Relaxed structures from a DFT study of these cases:
- the reaction Zr(hfac)3* + F* + Hhfac(g) → Zr(hfac)4* + HF(g) at a top Zr atom (originally bonded to 6 F) on β-ZrF4(-111)
- the reaction Zr(hfac)4* → Zr vacancy + Zr(hfac)4(g) at a top Zr atom (originally bonded to 6 F) on β-ZrF4(-111)
- the reaction Zr* + 4 F* → Zr vacancy + ZrF4(g) at a top Zr atom (originally bonded to 6 F) on β-ZrF4(-111)
- the reaction Zr* + 4 F* + 4 Hhfac(g) → Zr vacancy + Zr(hfac)4(g) + 4 HF(g) at a top Zr atom (originally bonded to 6 F) on β-ZrF4(-111)
- the etch reaction ZrF4(s) + 4 Hhfac(g) → Zr(hfac)4(g) + 4 HF(g) of bulk ZrF4 (C2/c)
- a top Zr atom (originally bonded to 6 F) carrying 3 hfac (the surface has 3 F fewer) on β-ZrF4(-111)
- a top Zr atom (originally bonded to 6 F) carrying 4 hfac (the surface has 4 F fewer) on β-ZrF4(-111)

They can include metastable forms and reference structures, such as a clean host or a free molecule. Learned potentials proposed many of the starting structures, and made any amorphous part.

A slab (C20F128H4O8Zr27), relaxed in r2SCAN+rVV10 with the first 40 atoms held:
187
Lattice="12.5928 0 0 -5.6259 14.2797 0 0 0 30" pbc="T T F"
F 6.562 5.092 6
F 6.148 13.282 6.018
F -0.37 8.184 6.238
F 1.135 10.67 6.421
F 6.27 8.835 6.526
F -0.159 4.394 6.559
F 0.443 13.901 6.705
F 3.51 0.959 6.776
F 0.489 1.557 6.794
F 4.364 11.042 6.801
F -3.847 11.376 6.829
F 8.179 2.036 6.931
F 2.119 6.652 6.933
F -2.265 6.295 7.135
F 5.268 2.695 7.272
Zr 12.093 0.12 7.498
Zr 0.02 9.569 7.461
F -1.667 10.677 7.642
F 10.385 1.208 7.726
Zr 5.885 4.556 7.659
F 4.163 5.598 7.713
Zr 5.387 9.849 7.846
Zr 4.942 0.502 7.925
Zr -1.109 5.087 8.024
F 9.955 3.728 8.215
F 3.912 8.376 8.154
F -2.123 13.208 8.306
F -4.617 13.315 8.34
F 6.993 10.913 8.529
F 7.528 3.866 8.616
F 1.436 8.527 8.563
Zr -3.421 11.593 8.655
F 5.202 13.104 8.728
Zr 8.681 2.07 8.759
F 0.542 6.084 8.799
Zr 2.582 6.747 8.757
F -1.248 8.412 8.835
F 6.688 1.378 8.873
F 6.454 6.139 8.859
F 0.396 10.797 9.154
F 6.198 8.546 9.37
F -3.404 9.617 9.412
F 0.083 13.378 9.373
F 8.83 0.108 9.48
F -0.113 1.057 9.478
F 3.793 1.619 9.518
F -0.355 3.676 9.487
F 4.876 4.032 9.468
F 4.452 10.86 9.564
F 2.556 4.77 9.663
F -1.988 6.088 9.763
F 4.325 6.765 10.08
F 10.304 2.115 10.23
F -1.737 11.567 10.175
F 2.198 12.153 10.158
F 8.273 7.318 10.275
Zr -2.402 8.014 10.437
Zr 4.118 12.723 10.384
F -4.26 12.124 10.623
F 7.965 2.505 10.803
Zr 3.554 3.235 10.779
Zr 6.245 7.039 10.789
F 1.903 7.264 10.795
Zr 0.203 11.912 10.815
Zr -0.449 2.315 11.029
F 1.524 2.89 11.091
F -0.477 7.96 11.105
F 5.987 13.066 11.127
F 6.725 5.069 11.224
F 5.504 2.812 11.317
F 0.905 9.933 11.414
F 5.795 8.967 11.667
F -0.255 13.745 11.741
F -2.511 9.423 11.838
F 0.494 0.672 11.927
F -0.943 4.101 11.999
F 4.065 11.405 11.976
F 3.672 14.025 11.954
F 3.59 4.613 12.194
F -2.539 6.76 12.173
F 3.208 8.994 12.168
F 3.541 1.737 12.274
F -2.913 13.654 12.282
F 5.007 6.689 12.443
Zr 7.093 3.253 12.494
Zr 1.114 8.165 12.474
F -0.878 11.374 12.489
F 1.547 12.072 12.522
Zr -4.918 12.897 12.521
F 8.785 4.362 12.604
F 7.391 7.274 12.613
F 10.973 1.782 12.665
F 0.023 6.403 12.903
F 6.359 11.289 12.953
F -3.746 11.229 13.118
Zr 4.789 9.841 13.19
F 5.976 1.596 13.337
Zr 4.332 0.104 13.463
F 8.403 1.974 13.519
Zr -1.82 5.356 13.541
F 2.402 6.81 13.463
F -0.65 8.864 13.515
F 5.934 4.417 13.608
F 5.753 13.635 13.613
Zr 9.85 0.568 13.917
Zr -2.036 10.429 13.944
F 1.644 2.395 14.016
F 1.654 9.632 13.96
F -3.286 8.693 14.084
Zr 4.142 5.863 14.188
F 0.464 4.175 14.317
F 4.294 8.313 14.331
F 6.542 9.251 14.297
F -1.974 12.597 14.317
F -4.488 13.501 14.271
F 0.372 13.391 14.37
F 2.91 13.42 14.419
F 10.405 3.727 14.473
F 8.927 6.022 14.509
F 3.688 11.007 14.466
Zr 1.613 11.689 14.577
F 3.559 4.124 14.682
Zr 7.708 7.612 14.692
C 0.866 3.006 14.905
F 3.858 0.988 15.038
F 6.049 6.47 14.975
F -0.216 10.917 14.975
F -0.206 2.229 15.085
F -1.21 6.25 15.097
F 10.113 0.993 15.718
F -2.597 10.391 15.746
F 6.361 3.197 15.948
F 3.58 6.409 15.911
F 7.398 11.401 16.241
F 6.866 1.116 16.279
C 1.524 3.244 16.259
H 0.941 5.304 16.403
F 1.947 11.84 16.418
F 7.932 7.963 16.524
F 6.282 13.212 16.645
O 2.064 2.198 16.692
C 6.748 2.313 16.885
C 1.424 4.472 16.889
C 7.15 12.346 17.162
F 7.959 2.678 17.308
O 4.528 2.129 17.615
C -4.159 13.045 17.648
O 1.389 0.014 17.741
F 10.863 2.82 17.873
H -3.104 11.186 17.862
C 5.712 2.225 18.017
F 1.483 6.972 17.984
F -0.598 10.921 17.975
C -3.066 12.256 17.992
C 2.063 4.655 18.115
F 6.56 11.742 18.21
C -1.897 12.866 18.424
O -1.701 14.102 18.578
Zr 2.654 1.578 18.654
C 2.085 6.054 18.748
F 0.441 12.663 18.742
O 2.653 3.78 18.8
C -0.698 11.977 18.792
O 0.588 2.237 18.984
F 3.343 6.444 18.968
C 10.834 2.311 19.103
F 9.814 1.442 19.18
C 6.16 2.245 19.335
C -0.419 1.644 19.451
H 7.211 2.358 19.548
F 1.447 6.016 19.927
F 10.587 3.311 19.965
F -0.859 11.518 20.044
C 12.179 0.523 20.274
O 3.999 2.016 20.288
O 1.95 0.4 20.36
C 5.245 2.174 20.379
H 11.252 0.105 20.633
C 0.804 0.018 20.718
F -4.152 12.107 21.239
C 5.739 2.302 21.827
C -4.795 13.165 21.753
F 7.069 2.438 21.899
F 6.569 12.773 22.107
F 5.178 3.369 22.406
F 5.393 1.215 22.524
F -4.145 13.557 22.851

A slab (C20F128H4O8Zr27), relaxed in r2SCAN+rVV10 with the first 40 atoms held:
187
Lattice="12.5928 0 0 -5.6259 14.2797 0 0 0 30" pbc="T T F"
F 6.562 5.092 6
F 6.148 13.282 6.018
F -0.37 8.184 6.238
F 1.135 10.67 6.421
F 6.27 8.835 6.526
F -0.159 4.394 6.559
F 0.443 13.901 6.705
F 3.51 0.959 6.776
F 0.489 1.557 6.794
F 4.364 11.042 6.801
F -3.847 11.376 6.829
F 8.179 2.036 6.931
F 2.119 6.652 6.933
F -2.265 6.295 7.135
F 5.268 2.695 7.272
Zr 12.093 0.12 7.498
Zr 0.02 9.569 7.461
F -1.667 10.677 7.642
F 10.385 1.208 7.726
Zr 5.885 4.556 7.659
F 4.163 5.598 7.713
Zr 5.387 9.849 7.846
Zr 4.942 0.502 7.925
Zr -1.109 5.087 8.024
F 9.955 3.728 8.215
F 3.912 8.376 8.154
F -2.123 13.208 8.306
F -4.617 13.315 8.34
F 6.993 10.913 8.529
F 7.528 3.866 8.616
F 1.436 8.527 8.563
Zr -3.421 11.593 8.655
F 5.202 13.104 8.728
Zr 8.681 2.07 8.759
F 0.542 6.084 8.799
Zr 2.582 6.747 8.757
F -1.248 8.412 8.835
F 6.688 1.378 8.873
F 6.454 6.139 8.859
F 0.396 10.797 9.154
F 0.096 13.362 9.341
F 6.198 8.552 9.388
F -3.411 9.622 9.402
F 8.837 0.107 9.48
F -0.14 1.049 9.469
F -0.371 3.696 9.511
F 3.9 1.725 9.579
F 5.007 4.011 9.588
F 4.456 10.855 9.576
F 2.613 4.786 9.661
F -1.986 6.095 9.76
F 4.332 6.756 10.087
F 8.267 7.335 10.227
F -1.738 11.559 10.169
F 2.201 12.147 10.158
F 10.296 2.147 10.261
Zr -2.421 8.023 10.427
Zr 4.118 12.725 10.38
F -4.249 12.116 10.607
F 7.892 2.468 10.75
Zr 6.267 7.004 10.776
F 1.902 7.287 10.789
Zr 0.199 11.914 10.804
Zr 3.579 3.337 10.88
Zr -0.429 2.308 11.034
F 1.573 2.802 10.98
F -0.491 7.993 11.08
F 6 13.052 11.092
F 7.023 5.129 11.256
F 0.876 9.96 11.395
F 5.649 8.844 11.684
F -0.264 13.744 11.685
F -2.547 9.425 11.844
F 0.512 0.661 11.912
F 5.3 3.582 11.956
F 4.068 11.425 12.002
F 3.681 14.019 11.951
F -0.716 4.049 12.101
F -2.558 6.795 12.144
F 3.641 1.732 12.2
F 3.147 9.051 12.192
F 3.092 4.681 12.338
F -2.91 13.676 12.255
F 5.064 6.404 12.41
Zr 1.059 8.203 12.448
Zr 7.265 3.287 12.533
F 9.126 4.245 12.465
F -0.902 11.388 12.489
F 1.537 12.06 12.518
Zr -4.915 12.897 12.494
F 7.377 7.353 12.587
F 11.005 1.743 12.673
F -0.007 6.398 12.833
F 6.384 11.208 12.86
F 6.145 1.552 13.032
F -3.742 11.247 13.095
Zr 4.777 9.856 13.194
Zr 4.368 0.097 13.409
Zr -1.793 5.355 13.491
F 2.266 6.902 13.484
F -0.702 8.865 13.507
F 5.776 13.558 13.531
F 8.524 1.962 13.589
Zr 9.899 0.51 13.923
Zr -2.067 10.434 13.934
F 1.847 2.303 14.041
F 1.579 9.647 13.967
F 6.906 4.276 14.105
F -3.356 8.718 14.142
Zr 3.983 5.941 14.154
F 4.267 8.228 14.246
F -4.489 13.494 14.243
F 6.488 9.221 14.325
F -1.974 12.663 14.302
F 0.389 13.396 14.31
F 8.921 6.01 14.42
F 2.937 13.371 14.419
F 10.631 3.758 14.523
F 3.641 10.938 14.496
F 4.199 4.124 14.623
Zr 1.582 11.683 14.58
Zr 7.657 7.541 14.673
F 0.864 4.057 14.818
F 4.086 1.178 14.906
F 5.926 6.471 14.909
F -1.241 6.334 15.021
F -0.268 10.938 14.976
F -0.037 2.085 15.051
C 1.118 2.753 15.073
F 10.272 0.844 15.724
F -2.693 10.527 15.717
F 6.102 11.988 15.699
F 3.256 6.331 15.858
F 6.684 0.719 16.29
C 1.784 2.54 16.44
F 1.892 11.843 16.426
F 7.842 7.898 16.514
F 5.886 2.705 16.636
O 1.899 1.323 16.744
H 2.003 4.64 16.805
C 6.137 11.761 17.033
C 6.398 1.626 17.24
C 2.125 3.646 17.201
F 5.851 10.467 17.217
C 7.51 12.152 17.598
F 5.167 12.489 17.587
O -4.854 13.392 17.579
O 4.3 0.68 17.731
F 7.551 1.981 17.816
F -0.763 10.566 17.901
H 8.073 10.114 17.972
C -4.223 11.15 18.022
F 10.747 2.494 18.054
C 5.377 1.069 18.247
F -2.359 9.154 18.308
C -2.905 11.481 18.316
O -2.418 12.641 18.38
C 2.67 3.484 18.474
Zr 2.303 0.316 18.617
C -1.885 10.369 18.599
F 2.708 5.861 18.73
O 0.461 1.424 19.012
O 2.831 2.41 19.102
F 4.538 4.753 19.1
C 3.197 4.72 19.219
C 10.883 2.226 19.354
C 5.71 1.073 19.599
C 11.959 1.154 19.571
F 9.689 1.851 19.835
H 6.689 1.396 19.91
F -1.571 10.392 19.904
F 11.246 3.356 19.978
O -4.329 13.465 20.21
O 3.608 0.261 20.35
C 11.688 0.049 20.368
C 4.797 0.626 20.546
F 2.899 4.656 20.517
C 7.089 13.434 20.657
H 5.09 14.203 20.814
F 6.792 11.116 20.881
C 6.815 12.253 21.6
C 5.219 0.545 22.02
F 6.495 0.908 22.205
F 5.638 12.366 22.226
F 7.774 12.146 22.517
F -0.554 13.575 22.47
F 4.447 1.351 22.758

A slab (C20F128H4O8Zr27), relaxed in r2SCAN+rVV10 with the first 40 atoms held:
187
Lattice="12.5928 0 0 -5.6259 14.2797 0 0 0 30" pbc="T T F"
F 6.562 5.092 6
F 6.148 13.282 6.018
F -0.37 8.184 6.238
F 1.135 10.67 6.421
F 6.27 8.835 6.526
F -0.159 4.394 6.559
F 0.443 13.901 6.705
F 3.51 0.959 6.776
F 0.489 1.557 6.794
F 4.364 11.042 6.801
F -3.847 11.376 6.829
F 8.179 2.036 6.931
F 2.119 6.652 6.933
F -2.265 6.295 7.135
F 5.268 2.695 7.272
Zr 12.093 0.12 7.498
Zr 0.02 9.569 7.461
F -1.667 10.677 7.642
F 10.385 1.208 7.726
Zr 5.885 4.556 7.659
F 4.163 5.598 7.713
Zr 5.387 9.849 7.846
Zr 4.942 0.502 7.925
Zr -1.109 5.087 8.024
F 9.955 3.728 8.215
F 3.912 8.376 8.154
F -2.123 13.208 8.306
F -4.617 13.315 8.34
F 6.993 10.913 8.529
F 7.528 3.866 8.616
F 1.436 8.527 8.563
Zr -3.421 11.593 8.655
F 5.202 13.104 8.728
Zr 8.681 2.07 8.759
F 0.542 6.084 8.799
Zr 2.582 6.747 8.757
F -1.248 8.412 8.835
F 6.688 1.378 8.873
F 6.454 6.139 8.859
F 0.396 10.797 9.154
F 6.198 8.548 9.376
F -3.404 9.614 9.412
F 0.085 13.372 9.366
F 8.83 0.107 9.477
F -0.114 1.07 9.475
F 3.805 1.625 9.513
F -0.37 3.7 9.516
F 4.88 4.039 9.47
F 4.448 10.859 9.565
F 2.559 4.776 9.667
F -1.997 6.085 9.761
F 4.325 6.766 10.086
F 10.305 2.125 10.228
F -1.741 11.561 10.172
F 2.193 12.151 10.162
F 8.269 7.315 10.274
Zr -2.406 8.01 10.435
Zr 4.113 12.723 10.382
F -4.263 12.119 10.611
F 7.967 2.495 10.805
Zr 3.557 3.237 10.777
Zr 6.244 7.038 10.792
F 1.901 7.271 10.796
Zr 0.197 11.91 10.814
Zr -0.45 2.317 11.04
F 1.53 2.877 11.071
F -0.485 7.928 11.113
F 5.985 13.067 11.111
F 6.751 5.075 11.248
F 5.507 2.845 11.332
F 0.871 9.922 11.416
F 5.761 8.953 11.672
F -0.257 13.751 11.725
F -2.518 9.414 11.842
F 0.49 0.675 11.924
F 4.061 11.414 11.982
F 3.655 14.023 11.952
F -0.868 4.086 12.074
F 3.549 1.731 12.245
F 3.589 4.606 12.206
F -2.551 6.757 12.171
F 3.185 9.013 12.184
F -2.921 13.658 12.265
Zr 7.111 3.245 12.501
F 5.023 6.658 12.451
Zr 1.103 8.159 12.481
F -0.9 11.387 12.488
F 1.532 12.048 12.523
Zr -4.923 12.898 12.507
F 8.827 4.344 12.604
F 7.391 7.305 12.618
F 10.945 1.776 12.652
F 0.02 6.391 12.94
F 6.357 11.283 12.934
F -3.748 11.226 13.09
Zr 4.781 9.849 13.198
F 6.01 1.58 13.31
Zr 4.328 0.1 13.447
F 2.408 6.804 13.441
Zr -1.835 5.36 13.55
F -0.669 8.862 13.513
F 8.418 1.984 13.555
F 5.755 13.642 13.565
F 5.982 4.383 13.668
Zr 9.847 0.55 13.916
Zr -2.052 10.433 13.935
F 1.628 2.296 14.019
F 1.624 9.62 13.977
F -3.281 8.685 14.115
Zr 4.129 5.844 14.187
F 4.3 8.307 14.322
F 6.541 9.268 14.308
F -1.987 12.624 14.31
F 0.36 13.377 14.346
F -4.498 13.475 14.261
F 2.896 13.401 14.403
F 10.455 3.726 14.492
F 8.889 6.011 14.51
F 3.654 10.99 14.472
Zr 1.589 11.68 14.583
F 0.577 4.063 14.67
F 3.572 4.101 14.685
Zr 7.69 7.615 14.698
F 3.86 1.097 14.954
C 0.895 2.792 15.019
F 6.029 6.477 14.99
F -0.25 10.912 14.976
F -0.234 2.072 15.063
F -1.254 6.267 15.104
F 10.095 0.913 15.734
F -2.693 10.494 15.716
F 3.513 6.397 15.888
F 5.986 12.291 15.861
F 6.607 0.822 16.333
C 1.564 2.71 16.395
F 5.818 2.84 16.389
F 1.911 11.848 16.426
F 7.912 8.01 16.527
H 1.617 4.835 16.669
O 1.768 1.522 16.755
C 6.317 1.849 17.147
C 1.81 3.871 17.109
C 6.165 11.897 17.138
F 6.018 10.566 17.167
O 4.201 1.019 17.732
F 7.464 2.281 17.681
C 7.539 12.354 17.654
O -4.904 13.604 17.669
F -0.68 10.959 17.842
F 5.189 12.442 17.869
H 8.235 10.345 17.96
C -4.124 11.395 18.033
F 10.602 2.584 18.07
C 5.286 1.429 18.209
C -2.831 11.796 18.344
C 2.397 3.798 18.371
F -2.179 9.498 18.411
O -2.412 12.983 18.433
F 2.22 6.172 18.572
C -1.748 10.744 18.617
Zr 2.23 0.617 18.653
F 4.174 5.257 18.826
O 2.66 2.761 19.028
C 2.855 5.099 19.047
O 0.342 1.642 19.054
C 10.712 2.306 19.37
C 11.855 1.31 19.611
C 5.624 1.54 19.556
F 9.532 1.836 19.801
H 6.601 1.895 19.839
F -1.357 10.843 19.896
F 10.966 3.449 20.023
O -4.322 13.741 20.277
C 11.649 0.201 20.42
O 3.548 0.717 20.368
F 2.662 5.044 20.365
C 4.721 1.145 20.535
C 7.098 13.647 20.719
H 10.682 0.019 20.859
F 6.791 11.331 20.899
C 6.874 12.446 21.65
C 5.142 1.198 22.01
F 6.378 1.688 22.17
F 5.742 12.551 22.353
F -4.705 12.301 22.498
F -0.516 14.25 22.539
F 4.296 1.973 22.698

A slab (C20F128H4O8Zr27), relaxed in r2SCAN+rVV10 with the first 40 atoms held:
187
Lattice="12.5928 0 0 -5.6259 14.2797 0 0 0 30" pbc="T T F"
F 6.562 5.092 6
F 6.148 13.282 6.018
F -0.37 8.184 6.238
F 1.135 10.67 6.421
F 6.27 8.835 6.526
F -0.159 4.394 6.559
F 0.443 13.901 6.705
F 3.51 0.959 6.776
F 0.489 1.557 6.794
F 4.364 11.042 6.801
F -3.847 11.376 6.829
F 8.179 2.036 6.931
F 2.119 6.652 6.933
F -2.265 6.295 7.135
F 5.268 2.695 7.272
Zr 12.093 0.12 7.498
Zr 0.02 9.569 7.461
F -1.667 10.677 7.642
F 10.385 1.208 7.726
Zr 5.885 4.556 7.659
F 4.163 5.598 7.713
Zr 5.387 9.849 7.846
Zr 4.942 0.502 7.925
Zr -1.109 5.087 8.024
F 9.955 3.728 8.215
F 3.912 8.376 8.154
F -2.123 13.208 8.306
F -4.617 13.315 8.34
F 6.993 10.913 8.529
F 7.528 3.866 8.616
F 1.436 8.527 8.563
Zr -3.421 11.593 8.655
F 5.202 13.104 8.728
Zr 8.681 2.07 8.759
F 0.542 6.084 8.799
Zr 2.582 6.747 8.757
F -1.248 8.412 8.835
F 6.688 1.378 8.873
F 6.454 6.139 8.859
F 0.396 10.797 9.154
F 6.198 8.549 9.376
F -3.405 9.614 9.41
F 0.083 13.372 9.367
F 8.829 0.107 9.478
F -0.114 1.073 9.474
F 3.808 1.629 9.512
F -0.375 3.702 9.521
F 4.88 4.041 9.47
F 4.447 10.861 9.566
F 2.559 4.779 9.67
F -1.997 6.085 9.761
F 4.325 6.765 10.086
F 10.305 2.123 10.234
F -1.742 11.56 10.172
F 2.191 12.152 10.17
F 8.268 7.315 10.272
Zr -2.408 8.01 10.434
Zr 4.113 12.724 10.382
F -4.265 12.119 10.608
F 7.967 2.492 10.801
Zr 3.557 3.238 10.778
Zr 6.244 7.035 10.79
F 1.9 7.275 10.796
Zr 0.195 11.909 10.816
Zr -0.448 2.316 11.043
F 1.532 2.875 11.065
F -0.487 7.928 11.114
F 5.982 13.08 11.111
F 6.762 5.075 11.248
F 5.507 2.856 11.337
F 0.867 9.924 11.418
F 5.745 8.943 11.671
F -0.255 13.748 11.728
F -2.525 9.413 11.842
F 0.495 0.673 11.92
F 4.058 11.419 11.985
F 3.651 14.022 11.955
F -0.857 4.082 12.083
F 3.548 1.728 12.236
F 3.579 4.601 12.217
F -2.555 6.757 12.169
F 3.178 9.02 12.189
F -2.915 13.651 12.258
F 5.025 6.643 12.449
Zr 7.117 3.241 12.501
Zr 1.1 8.16 12.482
F -0.905 11.386 12.49
F 1.523 12.05 12.532
Zr -4.922 12.897 12.503
F 8.841 4.336 12.603
F 7.39 7.309 12.616
F 10.958 1.768 12.663
F 0.018 6.39 12.941
F 6.363 11.272 12.898
F -3.749 11.227 13.093
Zr 4.781 9.854 13.198
F 6.013 1.575 13.3
Zr 4.326 0.098 13.447
F 2.405 6.804 13.435
Zr -1.837 5.362 13.548
F -0.675 8.861 13.512
F 8.424 1.979 13.554
F 5.751 13.625 13.574
F 6.004 4.379 13.675
Zr 9.847 0.542 13.916
Zr -2.057 10.431 13.937
F 1.604 2.29 14.023
F 1.613 9.618 13.981
F -3.281 8.68 14.119
Zr 4.124 5.845 14.186
F 4.302 8.305 14.316
F 6.543 9.266 14.299
F -1.987 12.626 14.311
F -4.494 13.49 14.25
F 0.358 13.386 14.373
F 2.894 13.398 14.415
F 10.481 3.725 14.493
F 8.88 6.004 14.509
F 3.641 10.985 14.471
Zr 1.582 11.678 14.59
F 3.608 4.093 14.698
Zr 7.687 7.611 14.695
F 0.608 4.041 14.793
F 3.823 1.111 14.929
F 6.02 6.478 14.99
F -0.259 10.911 14.984
F -0.217 2.049 15.138
C 0.921 2.755 15.075
F -1.267 6.281 15.097
F 10.093 0.91 15.734
F -2.707 10.499 15.715
F 6.124 11.92 15.664
F 3.49 6.399 15.88
F 6.261 1.305 16.16
C 1.642 2.608 16.421
F 1.898 11.822 16.435
F 7.892 8.017 16.524
O 1.828 1.405 16.746
H 1.776 4.721 16.746
C 6.105 11.819 17.015
C 1.944 3.74 17.157
F 5.796 10.552 17.309
C 6.579 1.272 17.454
F 5.126 12.606 17.46
F 7.53 0.34 17.624
C 7.466 12.243 17.589
O -4.922 13.487 17.576
O 4.272 0.744 17.786
F 7.112 2.464 17.775
F 10.789 2.697 17.927
F -0.798 10.716 17.922
H 8.064 10.213 17.95
C -4.251 11.253 18.014
C -2.947 11.604 18.34
C 5.362 0.974 18.356
C 2.555 3.614 18.404
F -2.369 9.286 18.359
O -2.485 12.774 18.434
Zr 2.216 0.443 18.632
C -1.911 10.51 18.632
F 4.393 5.028 18.746
F 2.441 5.98 18.694
O 0.385 1.557 19.003
O 2.779 2.553 19.036
C 3.096 4.883 19.081
C 10.775 2.328 19.209
C 11.846 1.261 19.473
F 9.544 1.892 19.51
C 5.624 0.994 19.728
F -1.588 10.554 19.934
F 11.027 3.411 19.958
H 6.625 1.21 20.07
C 11.531 0.132 20.212
O -4.474 13.563 20.185
O 3.421 0.443 20.411
F 3.021 4.791 20.408
F 6.146 11.3 20.52
C 6.917 13.51 20.541
C 4.631 0.717 20.65
H 4.903 14.259 20.578
C 6.539 12.272 21.371
C 4.963 0.739 22.147
F 7.569 11.818 22.073
F 5.522 12.518 22.204
F 6.276 0.881 22.374
F 4.329 1.763 22.733
F -1.067 13.888 22.729
